Relaxed crystal structures

CuAlGe2As4 (I-42m), relaxed in r2SCAN:
{"group": "I-42m", "cell": {"a": 5.612, "c": 11.263}, "sites": [["Ge", "4d", 0, 0.5, 0.25], ["Al", "2a", 0, 0, 0], ["Cu", "2b", 0, 0, 0.5], ["As", "8i", 0.242, 0.242, 0.3808]]}
